Relaxed structures from a DFT study of an As dangling bond (backed by one Al, one Ga and one In) near the interface of Al2O3 on As-terminated In0.5Ga0.5As(001)

They can include metastable forms and reference structures, such as a clean host or a free molecule. Learned potentials proposed many of the starting structures, and made any amorphous part.

A periodic cell (Al58As56Ga24H3In24O81, net moment 1 μB), relaxed in HSE06:
246
Lattice="11.849 0 0 0 11.7451 0 -0.5169 -0.4714 31.2563" pbc="T T T"
As 0.93 0.738 0.226
As 7.948 2.076 0.232
As 4.157 4.728 0.204
As 8.123 7.75 0.273
As 10.667 4.845 0.401
H 5.259 5.758 0.393
As 0.673 6.511 0.497
As 3.466 9.344 0.637
As 9.602 9.699 0.649
In 11.818 2.765 1.564
In 5.797 8.735 1.557
Ga 2.664 11.476 1.599
Ga 8.53 0.012 1.749
In 5.726 2.95 1.68
Ga 2.635 5.73 1.899
Ga 9.017 5.942 1.863
In 11.7 8.62 1.884
As 4.123 1.312 3.013
As 10.099 1.396 3.108
As 7.394 4.419 3.108
As 4.202 7.203 3.181
As 7.259 10.183 3.21
As 1.426 4.129 3.295
As 1.405 10.142 3.299
As 10.153 7.292 3.513
In 5.671 -0.068 4.647
Ga 8.704 2.84 4.58
Ga 2.861 2.734 4.677
In 5.732 5.729 4.691
Ga 2.821 8.65 4.678
In 11.603 11.63 4.668
In 11.735 5.656 4.781
Ga 8.666 8.761 4.77
As 1.433 1.304 6.13
As 7.333 1.376 6.087
As 4.146 10.163 6.147
As 4.191 4.214 6.164
As 10.043 4.24 6.163
As 1.467 7.196 6.173
As 7.299 7.236 6.166
As 10.06 10.192 6.205
Ga 8.688 -0.073 7.606
In 11.693 2.788 7.603
Ga 2.815 5.711 7.606
Ga 8.692 5.763 7.609
In 11.685 8.671 7.624
Ga 2.778 11.599 7.632
In 5.78 2.787 7.658
In 5.736 8.714 7.65
As 4.162 1.317 9.111
As 10.085 1.343 9.075
As 1.425 4.277 9.073
As 7.345 4.305 9.109
As 4.156 7.186 9.075
As 10.066 7.215 9.093
As 1.423 10.138 9.11
As 7.348 10.197 9.089
Ga 2.791 2.816 10.545
Ga 8.744 2.831 10.529
In 11.65 5.715 10.55
Ga 2.791 8.628 10.549
In -0.175 -0.12 10.56
In 5.776 -0.118 10.611
In 5.725 5.754 10.591
Ga 8.714 8.728 10.558
As 1.39 1.399 12.014
As 7.385 1.417 12.028
As 1.381 7.181 12.013
As 7.32 7.258 12.014
As 4.204 10.064 11.996
As 10.106 4.221 12.055
As 4.148 4.253 12.065
As 10.103 10.175 12.054
Ga 2.812 -0.145 13.308
Ga 8.686 5.741 13.392
Ga 8.785 -0.005 13.491
Ga 2.695 5.684 13.49
In -0.163 8.668 13.52
In -0.166 2.799 13.638
In 5.812 2.853 13.563
In 5.774 8.673 13.613
As 4.189 1.226 14.795
As 1.453 10.259 14.829
As 4.032 7.141 14.94
As 10.006 7.149 14.884
As 7.455 10.284 14.917
As 7.369 4.428 15.026
As 10.125 1.339 15.188
As 1.415 4.259 15.154
Ga 8.829 8.791 16.332
Ga 2.877 8.88 16.298
In 5.719 -0.166 16.411
Ga 2.822 2.514 16.391
Ga 8.684 2.926 16.516
In 5.598 5.754 16.517
In 11.553 5.796 16.501
In -0.058 -0.22 16.619
As 0.772 7.991 17.512
As 6.611 7.994 17.513
As 4.607 3.56 17.717
As 2.155 0.588 17.787
As 6.951 1.769 17.762
As 10.68 9.489 17.938
As 4.718 9.628 17.869
As 10.001 4.519 18.247
H 1.101 7.693 18.96
Al 3.026 3.928 19.448
O 9.522 -0.167 19.649
O 1.423 4.649 19.756
O 6.884 5.896 19.828
O -0.018 1.957 19.945
Al -0.158 3.748 19.861
Al 6.918 7.84 19.91
Al 8.64 5.716 19.976
Al 1.564 1.053 20.078
Al 7.426 1.764 20.142
O 6.934 9.609 20.193
O 4.469 0.334 20.349
O 8.773 7.491 20.391
Al 10.356 1.08 20.453
O 9.092 2.363 20.504
Al 8.307 10.698 20.463
O 2.756 2.492 20.649
O 3.829 5.153 20.558
Al 5.599 10.807 20.594
O 6.053 2.786 20.748
Al 4.48 1.927 20.842
O 7.087 0.18 20.886
Al 5.48 5.74 20.875
Al 2.137 5.832 21.038
O 5.452 7.505 21.085
O 1.127 -0.12 21.277
O 2.636 7.512 21.404
O 11.15 3.856 21.587
O 8.748 4.968 21.607
O 0.394 6.38 21.59
Al 9.826 8.268 21.648
O -0.315 8.883 21.839
O 9.144 9.916 21.82
Al 9.324 3.324 22.01
Al 4.143 8.31 22.008
O 4.732 10.025 22.012
O 10.476 0.76 22.237
O 6.241 5.129 22.409
Al 1.078 7.846 22.377
Al 0.639 10.396 22.356
O 4.394 2.652 22.542
Al 6.173 3.331 22.479
O 1.99 4.771 22.506
Al 0.188 4.984 22.625
O 7.79 2.565 22.658
Al 2.707 3.215 22.777
Al 7.923 5.897 22.921
O 9.254 7.186 22.972
O 1.919 9.394 23.022
Al 9.721 10.882 23.18
Al 11.41 1.845 23.306
O 1.235 2.43 23.303
Al 4.786 10.974 23.572
O 5.885 0.751 23.746
O 10.102 2.999 23.662
O 4.097 7.717 23.714
O 11.391 10.748 23.792
O 8.463 0.035 24.001
Al 7.463 1.491 24.019
O 3.534 0.509 24.118
O 1.231 7.295 24.077
O 7.079 7.041 24.241
O 6.113 3.155 24.326
O 11.442 5.169 24.313
Al 4.628 1.937 24.442
O 8.318 4.858 24.385
O 6.123 10.013 24.365
O 9.033 9.448 24.483
O 3.207 3.298 24.629
Al 8.795 7.728 24.612
Al 2.572 8.566 24.55
Al 5.381 7.179 24.785
O 3.758 9.963 24.842
Al 9.959 4.282 24.889
Al 7.706 10.456 24.942
O -0.037 1.391 24.985
Al 6.676 4.643 25.102
Al 1.512 2.379 25.211
O 5.099 5.476 25.265
Al 0.808 6.094 25.315
Al -0.142 -0.29 25.38
Al 3.014 -0.305 25.665
O 7.889 1.662 25.808
Al 3.587 4.612 25.815
O 2.461 5.894 25.94
O 9.569 7.002 25.948
O 1.343 10.734 25.921
Al 5.315 9.843 25.983
O 0.97 3.666 26.243
O 2.452 1.292 26.279
O 4.931 1.973 26.262
O 5.322 8.087 26.314
O 2.22 8.431 26.306
O 9.853 3.449 26.44
O 10.322 0.045 26.477
Al 9.516 1.663 26.599
O 7.111 10.245 26.58
O 6.814 4.102 26.749
Al 6.547 2.34 26.755
O 0.29 6.709 26.9
O 4.411 11.103 26.869
Al 10.582 7.55 27.242
O 11.142 9.249 27.264
Al 1.132 9.55 27.332
Al 3.49 2.029 27.534
O 3.498 3.85 27.453
Al 2.138 6.98 27.468
Al 1.103 3.651 27.976
Al 5.2 7.612 28.047
Al 10.628 10.825 27.983
O 3.827 6.52 28.242
Al 7.691 10.014 28.245
Al 9.686 3.705 28.296
Al 6.753 4.845 28.348
O 9.371 1.931 28.365
O 6.894 2.021 28.417
O 6.582 6.578 28.435
O 8.399 8.461 28.378
O 0.467 11.121 28.371
O 1.851 2.123 28.615
O 1.778 8.446 28.647
Al 4.749 11.212 28.633
O 11.347 4.096 28.676
O 1.675 5.284 28.702
O 9.047 11.113 28.704
O 8.459 4.909 28.757
O 10.337 6.751 28.829
O 4.702 9.152 28.778
O 4.451 1.33 28.892
Al 3.608 4.887 28.973
O 6.545 11.167 28.995
Al 8.436 6.859 29.101
Al 7.991 0.801 29.194
O 5.42 4.09 29.208
O 2.979 11.033 29.181
Al 1.553 0.451 29.347
Al -0.096 5.721 29.348
Al 3.059 9.272 29.58
Al 5.666 2.348 29.688
H 9.497 9.439 30.474

A periodic cell (Al58As56Ga24H3In24O81, charge -1), relaxed in HSE06:
246
Lattice="11.849 0 0 0 11.7451 0 -0.5169 -0.4714 31.2563" pbc="T T T"
As 0.931 0.742 0.217
As 7.95 2.087 0.229
As 4.149 4.715 0.19
As 8.115 7.744 0.263
As 10.646 4.823 0.386
H 5.25 5.744 0.395
As 0.653 6.492 0.483
As 3.458 9.34 0.63
As 9.593 9.692 0.645
In 11.803 2.754 1.561
In 5.785 8.722 1.554
Ga 2.65 11.467 1.598
Ga 8.52 0.005 1.74
In 5.714 2.936 1.671
Ga 2.62 5.713 1.883
Ga 9.002 5.926 1.85
In 11.687 8.6 1.878
As 4.111 1.299 3.008
As 10.086 1.381 3.103
As 7.378 4.406 3.103
As 4.185 7.185 3.169
As 7.247 10.172 3.2
As 1.412 4.117 3.287
As 1.387 10.126 3.292
As 10.136 7.273 3.505
Ga 8.687 2.822 4.576
In 5.654 11.657 4.644
Ga 2.842 2.718 4.673
In 5.71 5.712 4.687
Ga 2.803 8.632 4.671
In 11.584 11.609 4.667
In 11.717 5.638 4.778
Ga 8.647 8.741 4.764
As 1.413 1.286 6.123
As 7.319 1.352 6.079
As 4.128 10.141 6.139
As 4.171 4.194 6.158
As 10.025 4.218 6.155
As 1.448 7.178 6.165
As 7.277 7.218 6.158
As 10.039 10.17 6.198
Ga 8.666 -0.102 7.611
In 5.762 2.761 7.649
In 11.67 2.764 7.607
Ga 2.79 5.69 7.607
Ga 8.668 5.738 7.605
In 11.661 8.647 7.621
Ga 2.757 11.576 7.627
In 5.712 8.69 7.653
As 4.148 1.287 9.096
As 10.061 1.316 9.074
As 1.4 4.257 9.07
As 7.318 4.28 9.097
As 4.13 7.163 9.073
As 10.042 7.187 9.081
As 1.399 10.116 9.099
As 7.324 10.166 9.092
Ga 2.78 2.789 10.533
Ga 8.71 2.803 10.53
In 5.75 -0.147 10.62
In 11.651 -0.15 10.566
In 5.693 5.719 10.592
In 11.619 5.694 10.556
Ga 2.76 8.607 10.551
Ga 8.684 8.681 10.567
As 1.392 1.366 11.989
As 7.354 1.391 12.029
As 10.072 4.193 12.044
As 1.357 7.156 12.013
As 7.293 7.201 12.018
As 4.175 10.033 11.996
As 10.074 10.135 12.039
As 4.12 4.22 12.064
Ga 2.8 -0.166 13.328
Ga 8.64 5.673 13.427
Ga 8.755 -0.053 13.488
Ga 2.667 5.654 13.502
In -0.196 8.638 13.526
In -0.166 2.772 13.592
In 5.776 2.816 13.583
In 5.74 8.624 13.611
As 4.141 1.224 14.832
As 1.418 10.241 14.826
As 9.951 7.126 14.872
As 7.356 10.275 14.884
As 4.009 7.093 14.952
As 10.129 1.327 15.103
As 1.362 4.239 15.147
As 7.312 4.365 15.088
Ga 8.752 8.799 16.284
Ga 2.849 8.858 16.283
Ga 2.762 2.515 16.429
In 5.697 -0.112 16.486
Ga 8.614 2.777 16.525
In 11.491 5.775 16.498
In -0.126 -0.227 16.602
In 5.525 5.692 16.599
As 0.722 7.977 17.476
As 6.564 7.975 17.503
As 2.098 0.562 17.79
As 7.629 1.026 17.814
As 4.561 3.472 17.788
As 10.61 9.47 17.88
As 4.668 9.606 17.852
As 9.969 4.492 18.255
H 1.032 7.688 18.932
Al 2.997 3.988 19.438
O 9.734 -0.295 19.819
O 1.404 4.698 19.768
O 6.885 5.927 19.835
Al -0.173 3.781 19.872
Al 6.92 7.875 19.901
O 0.005 1.996 19.983
Al 8.642 5.735 19.973
Al 1.567 1.077 20.087
Al 7.462 1.755 20.087
O 6.949 9.646 20.181
O 4.537 0.387 20.323
O 8.774 7.512 20.406
Al 10.411 1.083 20.51
O 9.128 2.343 20.534
Al 8.351 10.707 20.48
O 3.825 5.196 20.56
Al 5.658 10.868 20.628
Al 4.525 2.014 20.71
O 2.746 2.53 20.674
O 6.132 2.821 20.703
Al 5.482 5.774 20.879
O 7.153 0.2 20.955
Al 2.138 5.87 21.051
O 5.459 7.54 21.093
O 1.135 -0.087 21.3
O 2.636 7.552 21.412
O 11.154 3.884 21.606
O 8.751 4.978 21.603
O 0.4 6.409 21.614
Al 9.821 8.286 21.672
O -0.318 8.911 21.849
O 9.101 9.902 21.895
Al 9.334 3.338 22.017
Al 4.15 8.353 22.001
O 4.746 10.069 22.013
O 10.499 0.784 22.301
O 6.249 5.149 22.408
Al 1.078 7.879 22.388
Al 0.636 10.424 22.363
O 4.435 2.679 22.481
Al 6.198 3.341 22.452
O 2.005 4.785 22.503
Al 0.205 5.003 22.635
O 7.811 2.591 22.687
Al 2.725 3.205 22.681
Al 7.931 5.91 22.913
O 9.265 7.189 22.991
O 1.92 9.426 23.03
Al 9.739 10.924 23.181
Al 11.429 1.893 23.328
O 1.256 2.456 23.292
Al 4.8 11.007 23.573
O 10.117 3.034 23.682
O 4.103 7.755 23.711
O 5.899 0.77 23.762
O 11.397 10.749 23.815
O 8.475 0.038 24.031
Al 7.481 1.498 24.02
O 3.545 0.541 24.112
O 1.241 7.326 24.089
O 6.11 3.184 24.316
O -0.39 5.197 24.323
O 7.081 7.05 24.254
Al 4.642 1.973 24.421
O 8.324 4.883 24.385
O 6.129 10.026 24.368
Al 2.581 8.598 24.548
O 3.231 3.312 24.6
Al 8.801 7.722 24.632
O 9.044 9.436 24.552
Al 5.382 7.206 24.78
O 3.765 9.996 24.843
Al 9.965 4.323 24.897
O -0.002 1.422 24.993
Al 7.715 10.451 24.951
Al 6.674 4.674 25.081
Al 1.554 2.412 25.185
O 5.097 5.504 25.259
Al 0.826 6.115 25.319
Al -0.124 -0.258 25.381
Al 3.025 -0.271 25.66
O 7.906 1.695 25.808
Al 3.593 4.626 25.791
O 2.48 5.921 25.941
O 1.357 10.763 25.929
O 9.585 6.978 25.962
Al 5.317 9.869 25.983
O 1.007 3.697 26.228
O 2.467 1.321 26.276
O 4.944 1.995 26.255
O 5.32 8.112 26.313
O 2.234 8.459 26.307
O 9.869 3.48 26.447
O 10.344 0.08 26.483
Al 9.531 1.696 26.597
O 7.102 10.269 26.589
Al 6.558 2.373 26.738
O 6.818 4.135 26.734
O 0.311 6.727 26.913
O 4.413 11.127 26.873
Al 10.598 7.567 27.239
O 11.152 9.267 27.264
Al 1.144 9.574 27.33
O 3.515 3.873 27.442
Al 3.511 2.053 27.521
Al 2.161 7.01 27.462
Al 1.122 3.669 27.963
Al 5.212 7.638 28.044
Al 10.639 10.847 27.978
O 3.839 6.548 28.249
Al 7.695 10.039 28.246
Al 9.7 3.731 28.297
Al 6.762 4.87 28.333
O 9.382 1.957 28.367
O 6.904 2.052 28.405
O 6.594 6.604 28.423
O 8.405 8.487 28.382
O 0.479 11.138 28.373
O 1.863 2.143 28.611
O 1.792 8.47 28.646
Al 4.76 11.24 28.632
O 11.366 4.12 28.664
O 8.468 4.935 28.749
O 1.696 5.299 28.699
O 9.056 11.137 28.699
O 10.348 6.774 28.828
O 4.716 9.176 28.782
O 4.462 1.357 28.889
Al 3.62 4.906 28.96
O 6.555 11.197 28.999
Al 8.445 6.879 29.091
Al 8.001 0.83 29.183
O 5.433 4.12 29.204
O 2.994 11.058 29.193
Al 1.565 0.473 29.343
Al -0.072 5.747 29.322
Al 3.073 9.294 29.579
Al 5.679 2.376 29.679
H 9.49 9.434 30.471

A periodic cell (Al116As112Ga48H7In48O162, charge +1), relaxed in HSE06:
493
Lattice="11.849 11.7451 0 -11.849 11.7451 0 -0.5169 -0.4714 31.2563" pbc="T T T"
As 4.155 4.739 0.225
As -10.926 12.466 0.24
As 0.935 12.48 0.213
As -3.902 13.791 0.247
As 7.937 13.806 0.232
As 4.155 16.472 0.194
As -3.726 7.739 0.276
As -3.727 19.48 0.276
As -1.202 4.85 0.419
H 5.258 5.771 0.406
As -1.193 16.587 0.396
H 5.255 17.508 0.373
As 0.667 6.51 0.518
As 0.675 18.25 0.484
As -8.386 9.359 0.64
As 3.458 9.351 0.625
As -2.245 9.691 0.649
As 9.605 9.689 0.648
In -6.057 8.723 1.547
In 5.788 8.727 1.544
In -0.05 2.759 1.562
Ga -9.188 11.481 1.619
Ga 2.662 11.48 1.6
In -0.045 14.502 1.551
In -6.117 14.695 1.678
In 5.728 14.7 1.663
Ga -3.321 11.741 1.763
Ga 8.523 11.748 1.752
Ga 2.626 5.734 1.919
Ga -2.845 5.939 1.887
In -0.151 8.621 1.892
Ga 2.631 17.469 1.894
Ga -2.837 17.679 1.873
In -0.143 20.357 1.876
As -7.727 13.071 3.017
As 4.124 13.07 3.003
As -4.47 4.411 3.117
As -1.757 13.14 3.11
As 10.082 13.142 3.113
As -4.462 16.156 3.118
As 4.19 7.213 3.188
As -4.605 10.171 3.212
As 7.242 10.176 3.207
As 4.19 18.947 3.177
As 1.416 4.117 3.296
As 1.4 10.144 3.3
As 1.421 15.861 3.284
As 1.396 21.879 3.305
As -1.705 7.302 3.522
As -1.698 19.041 3.513
In -6.191 11.673 4.64
In 5.657 11.679 4.637
Ga -3.152 14.578 4.592
Ga 8.688 14.583 4.595
In 5.721 5.732 4.687
Ga 2.803 8.653 4.69
In -0.255 11.626 4.665
In 11.589 11.624 4.661
Ga -8.998 14.478 4.688
Ga 2.855 14.475 4.678
In 5.718 17.474 4.687
Ga 2.806 20.385 4.685
In -0.127 5.652 4.77
Ga -3.199 8.761 4.779
Ga 8.654 8.76 4.769
In -0.12 17.393 4.763
As -7.717 10.165 6.144
As 4.128 10.178 6.148
As -10.429 13.037 6.128
As 1.425 13.039 6.128
As -4.527 13.105 6.086
As 7.311 13.116 6.092
As -1.822 4.249 6.167
As 4.178 4.224 6.167
As -4.563 7.227 6.168
As 1.446 7.19 6.177
As 7.288 7.231 6.166
As -1.803 10.197 6.207
As 10.043 10.198 6.207
As -1.813 15.99 6.162
As 4.181 15.961 6.163
As 1.454 18.924 6.176
In -0.17 2.787 7.587
Ga 2.796 5.715 7.613
Ga -3.173 5.765 7.624
In -6.128 8.709 7.638
In -0.185 8.671 7.619
In 5.721 8.719 7.633
Ga -9.085 11.592 7.637
Ga 2.762 11.602 7.649
Ga -3.174 11.665 7.617
Ga 8.67 11.676 7.611
In -6.08 14.528 7.641
In -0.165 14.528 7.589
Ga 2.803 17.447 7.613
Ga -3.165 17.509 7.612
In -0.178 20.413 7.608
In 5.762 14.535 7.663
As -4.519 4.302 9.122
As 1.402 4.273 9.07
As -1.802 7.227 9.105
As 4.136 7.205 9.069
As -10.439 10.125 9.109
As 1.398 10.135 9.118
As -4.514 10.178 9.092
As 7.326 10.198 9.085
As -7.696 13.064 9.103
As -1.774 13.092 9.072
As 4.134 13.078 9.126
As 10.068 13.102 9.073
As -4.516 16.04 9.1
As 1.413 16.007 9.072
As 4.146 18.93 9.073
As -1.795 18.967 9.092
In -0.194 -0.12 10.536
Ga -3.113 2.837 10.545
Ga 2.778 2.815 10.53
In -0.22 5.717 10.545
Ga 8.7 8.74 10.55
Ga -3.117 14.573 10.525
In -0.207 17.456 10.528
Ga 2.778 20.36 10.548
In -6.143 5.755 10.596
In 5.713 5.761 10.555
Ga 2.77 8.635 10.555
Ga -3.158 8.724 10.586
In -6.092 11.612 10.591
In -0.2 11.626 10.565
In 5.755 11.635 10.6
Ga 2.76 14.564 10.578
As 1.383 1.39 11.989
As 4.126 4.276 12.038
As -4.546 7.243 12.045
As 1.363 7.176 12.017
As 7.298 7.266 11.988
As -7.651 10.047 11.992
As 4.169 10.091 11.996
As 10.086 10.188 12.045
As -4.474 13.141 12.012
As 1.34 13.147 12.044
As 7.367 13.162 12.027
As -1.751 15.968 12.042
As 1.369 18.909 12.008
As -1.751 4.233 12.075
As -1.776 10.19 12.076
As 4.128 16.01 12.082
Ga -9.069 11.571 13.276
Ga 2.777 11.613 13.331
Ga -3.149 17.52 13.343
Ga -3.186 5.723 13.436
Ga 2.692 5.691 13.489
In -0.185 8.669 13.513
Ga -3.103 11.745 13.523
Ga 8.773 11.75 13.486
In -6.058 14.6 13.488
Ga 2.669 17.429 13.511
In -0.177 20.411 13.486
In -0.136 2.808 13.616
In -6.096 8.663 13.632
In 5.756 8.695 13.57
In 5.798 14.598 13.561
In -0.228 14.545 13.674
As -7.659 12.954 14.722
As -10.41 10.238 14.814
As 1.408 10.266 14.842
As 4.145 13.013 14.806
As -1.856 7.154 14.896
As 4 7.187 14.924
As 7.412 10.299 14.89
As -4.493 16.187 14.932
As -1.865 18.92 14.866
As -4.422 10.284 14.957
As 4.011 18.883 14.965
As -1.699 1.363 15.145
As -4.53 4.419 15.074
As 1.442 4.264 15.172
As 1.379 15.995 15.163
As -1.813 13.1 15.257
Ga 8.815 8.832 16.299
Ga -9 8.873 16.312
Ga 2.846 8.908 16.318
Ga -9.011 14.201 16.321
In 5.694 5.861 16.385
Ga -3.043 8.773 16.36
In -6.21 11.572 16.398
In 5.643 11.578 16.378
Ga 2.782 14.277 16.43
Ga -3.123 2.946 16.484
In -0.3 5.802 16.507
Ga -3.268 14.752 16.518
In -0.326 17.553 16.477
In -11.915 11.528 16.578
In -0.103 11.526 16.646
In 5.516 17.463 16.581
As -5.271 7.975 17.522
As 0.752 8.002 17.534
As 6.626 8.036 17.519
As 0.74 19.745 17.506
As -7.147 15.356 17.585
H 8.454 12.079 17.733
As -9.685 12.31 17.744
As 2.122 12.322 17.79
As 7.349 13.117 17.773
As -5.218 13.726 17.765
As 4.58 15.251 17.772
As -7.137 9.617 17.894
As 4.709 9.624 17.873
As -1.186 21.251 17.916
As -1.195 9.479 17.969
As -1.879 16.279 18.239
As -1.815 4.498 18.259
H 1.087 7.696 18.98
H 1.053 19.456 18.959
Al 3.004 15.692 19.438
Al 3.125 3.854 19.468
O -2.393 11.628 19.58
O 1.51 4.602 19.701
O 1.402 16.405 19.741
O -4.951 5.88 19.822
O 9.627 11.508 19.752
Al -0.177 15.502 19.844
O -4.956 17.647 19.817
O 0.04 1.934 19.947
Al -0.097 3.719 19.853
Al -4.925 7.82 19.91
Al 6.936 7.853 19.914
O -0.054 13.711 19.919
Al -3.192 5.703 19.972
Al -10.24 12.752 20.048
Al -3.204 17.467 19.985
Al 1.531 12.809 20.07
Al -4.499 13.542 20.148
O -4.911 9.586 20.202
O 6.961 9.623 20.189
Al 7.492 13.492 20.202
O 4.545 12.106 20.3
O -3.068 7.48 20.378
Al -3.557 10.703 20.428
O -7.433 12.014 20.41
Al -1.543 12.849 20.414
O -3.065 19.238 20.402
Al -1.413 1.049 20.507
O -2.684 2.334 20.518
O 3.875 5.138 20.518
Al 8.351 10.678 20.519
O -2.821 14.126 20.472
O -9.038 14.169 20.543
Al -6.276 10.753 20.578
Al 5.645 10.83 20.615
O 3.821 16.898 20.559
Al 4.51 13.716 20.739
O 2.738 14.239 20.657
O 6.116 14.54 20.7
O -4.803 11.924 20.809
O -5.884 14.509 20.789
Al -6.364 5.723 20.863
Al 5.503 5.753 20.877
O 7.145 11.915 20.948
Al 2.174 5.813 20.996
Al -7.408 13.58 20.971
Al 2.129 17.576 21.041
O -6.395 7.486 21.079
O 5.476 7.516 21.087
O -10.702 11.595 21.261
O 1.112 11.633 21.268
O 2.67 7.496 21.376
O 2.633 19.249 21.412
O 0.434 6.364 21.541
O -0.649 3.85 21.578
O -3.071 4.958 21.602
Al -2.017 8.275 21.625
O -0.721 15.596 21.57
O -3.114 16.716 21.614
O 0.386 18.119 21.594
Al -2.005 19.991 21.671
O -0.302 8.871 21.822
O -2.683 9.938 21.774
O -0.305 20.617 21.846
O 9.145 9.877 21.88
Al -2.484 3.321 22.009
Al -7.7 8.281 22.017
Al 4.158 8.322 21.999
O -7.107 9.988 22.027
O 4.749 10.039 22.002
Al -2.548 15.065 21.999
O -1.405 12.525 22.196
O -1.319 0.752 22.286
Al 1.105 7.839 22.334
Al 0.646 10.39 22.337
O -5.586 5.118 22.392
Al 6.196 15.065 22.449
O -5.618 16.875 22.414
Al 1.08 19.577 22.397
Al 0.65 22.129 22.363
O 2.021 4.781 22.492
O 4.427 14.402 22.479
Al -5.707 15.083 22.507
O 1.981 16.492 22.485
Al 0.211 4.997 22.614
O -4.088 14.31 22.644
O 7.817 14.294 22.634
O -7.51 14.397 22.602
Al 0.182 16.713 22.615
Al 2.715 14.926 22.696
Al -3.912 5.894 22.909
Al -3.927 17.641 22.939
Al 2.716 3.282 22.96
O -2.58 7.188 22.951
O -9.928 9.376 23.042
O 1.941 9.39 22.982
O -2.584 18.916 22.993
Al -2.127 10.896 23.149
Al 9.735 10.842 23.232
Al -0.447 13.59 23.276
O 1.235 14.164 23.266
Al -0.421 1.851 23.35
O 1.249 2.452 23.378
Al -7.064 10.955 23.578
Al 4.799 10.979 23.566
O -1.766 14.736 23.646
O -1.723 3.015 23.667
O -7.743 7.696 23.721
O 4.108 7.72 23.704
O -5.97 12.503 23.724
O 5.898 12.491 23.736
O -0.454 10.774 23.758
O -0.44 22.457 23.817
O 1.244 7.3 24.041
O -3.385 11.784 23.983
O 8.473 11.77 24.009
Al -4.389 13.235 24.015
Al 7.476 13.23 24.007
O -8.308 12.24 24.148
O 3.543 12.258 24.093
O 1.241 19.006 24.087
O -4.755 7.048 24.22
O -4.767 18.791 24.242
O -0.383 5.179 24.307
O -5.748 14.9 24.341
O 6.135 14.888 24.297
O -0.411 16.894 24.301
O -3.516 4.859 24.376
O -2.802 9.453 24.446
O -5.713 10.023 24.368
O 6.126 10.009 24.368
Al 4.639 13.685 24.412
O -3.543 16.592 24.395
Al 2.58 8.575 24.529
O 9.039 9.443 24.523
Al -7.215 13.661 24.486
Al -3.041 7.732 24.591
Al -9.269 8.539 24.562
O 3.223 15.035 24.582
Al -3.05 19.467 24.628
O 3.221 3.311 24.718
Al -6.45 7.166 24.782
Al 5.386 7.186 24.786
O 3.759 9.969 24.828
Al -1.874 4.296 24.896
O -8.08 9.943 24.851
Al -4.125 10.454 24.934
Al -1.894 16.016 24.881
O -0.042 1.366 25.02
Al 7.703 10.456 24.957
O -0.037 13.154 24.963
Al -5.156 4.625 25.088
Al -5.175 16.381 25.13
Al 1.522 14.139 25.167
O 5.123 17.206 25.248
Al 1.492 2.349 25.289
O 5.106 5.485 25.29
Al 0.804 6.142 25.304
Al 0.829 17.778 25.318
Al -11.988 11.423 25.404
Al -0.138 11.472 25.357
Al 3.013 11.45 25.642
Al -8.822 11.415 25.691
O -3.963 13.399 25.807
O 7.899 13.405 25.8
Al 3.605 16.343 25.783
Al 3.602 4.633 25.88
O 2.441 5.884 25.946
O -2.265 7.006 25.929
O -10.495 10.724 25.945
O 1.343 10.737 25.891
O 2.496 17.639 25.931
Al -6.513 9.83 25.984
Al 5.309 9.846 25.985
O -2.281 18.725 25.956
O 2.449 13.049 26.246
O 4.938 13.721 26.237
O 0.991 15.447 26.197
O 0.949 3.629 26.303
O -6.506 8.074 26.312
O 5.317 8.09 26.312
O 2.214 8.426 26.281
O -9.382 13.012 26.316
O -6.907 13.699 26.292
O 2.227 20.167 26.316
O -1.989 3.447 26.44
O -1.992 15.186 26.433
O -1.521 11.792 26.459
O 10.314 11.766 26.485
Al -2.323 1.654 26.596
O -4.708 10.228 26.573
O 7.098 10.25 26.589
Al -2.331 13.406 26.596
Al 6.553 14.077 26.746
O 6.825 15.838 26.737
Al -5.292 14.069 26.778
O -5.038 15.831 26.769
O 0.285 6.728 26.894
O -7.414 11.084 26.876
O 4.399 11.11 26.858
O 0.305 18.423 26.894
Al -1.281 7.559 27.248
Al -1.245 19.273 27.229
O -0.706 9.254 27.254
Al 1.133 9.552 27.308
O -0.702 20.976 27.261
Al 1.137 21.279 27.347
O 3.504 15.59 27.428
O 3.508 3.844 27.494
Al 2.127 6.984 27.468
Al 3.493 13.773 27.506
Al 2.154 18.71 27.464
Al -8.355 13.765 27.572
Al 1.115 15.403 27.942
Al 1.094 3.636 28.026
Al -6.638 7.604 28.047
Al 5.199 7.607 28.046
Al -1.208 10.831 27.968
Al 10.62 10.802 27.992
O 3.822 6.513 28.235
Al -4.132 9.998 28.238
O 3.842 18.258 28.24
Al -2.161 3.696 28.294
Al -5.09 4.84 28.335
Al 7.676 10.012 28.255
O 0.481 11.13 28.344
Al -2.155 15.446 28.295
O -2.477 1.922 28.361
O -5.253 6.575 28.432
O 6.576 6.567 28.434
O -3.415 8.445 28.362
O 8.376 8.459 28.389
O -11.391 11.103 28.385
O -2.471 13.671 28.362
O -4.945 13.753 28.437
O 6.896 13.764 28.41
Al -5.094 16.58 28.369
O 1.859 2.11 28.649
O 1.784 8.457 28.628
Al -7.087 11.191 28.641
Al 4.745 11.221 28.624
O 1.85 13.871 28.582
O -0.51 4.083 28.713
O 1.665 5.284 28.722
O -2.785 11.107 28.699
O 9.04 11.104 28.713
O -0.489 15.843 28.65
O 1.69 17.026 28.684
O 1.782 20.17 28.655
O -3.386 4.9 28.753
O -1.507 6.741 28.83
O -7.14 9.141 28.784
O 4.702 9.152 28.767
O -3.382 16.652 28.754
O -1.506 18.495 28.821
O -7.385 13.055 28.916
O 4.449 13.082 28.871
Al 3.605 4.892 29.002
O -5.284 11.145 28.991
O 6.536 11.173 28.997
Al 3.622 16.621 28.955
Al -3.405 6.846 29.105
Al -3.409 18.6 29.097
O -8.871 11.018 29.17
O 2.984 11.042 29.178
Al -3.849 12.528 29.202
Al 7.989 12.544 29.191
O -6.419 15.823 29.237
O 5.421 15.833 29.191
Al 1.558 12.204 29.329
Al -0.082 17.467 29.329
Al -0.103 5.714 29.373
Al -10.299 12.174 29.36
Al -8.787 9.259 29.58
Al 3.061 9.281 29.569
Al -6.174 14.079 29.708
Al 5.663 14.091 29.677
H -2.353 9.443 30.475
H -2.36 21.181 30.472
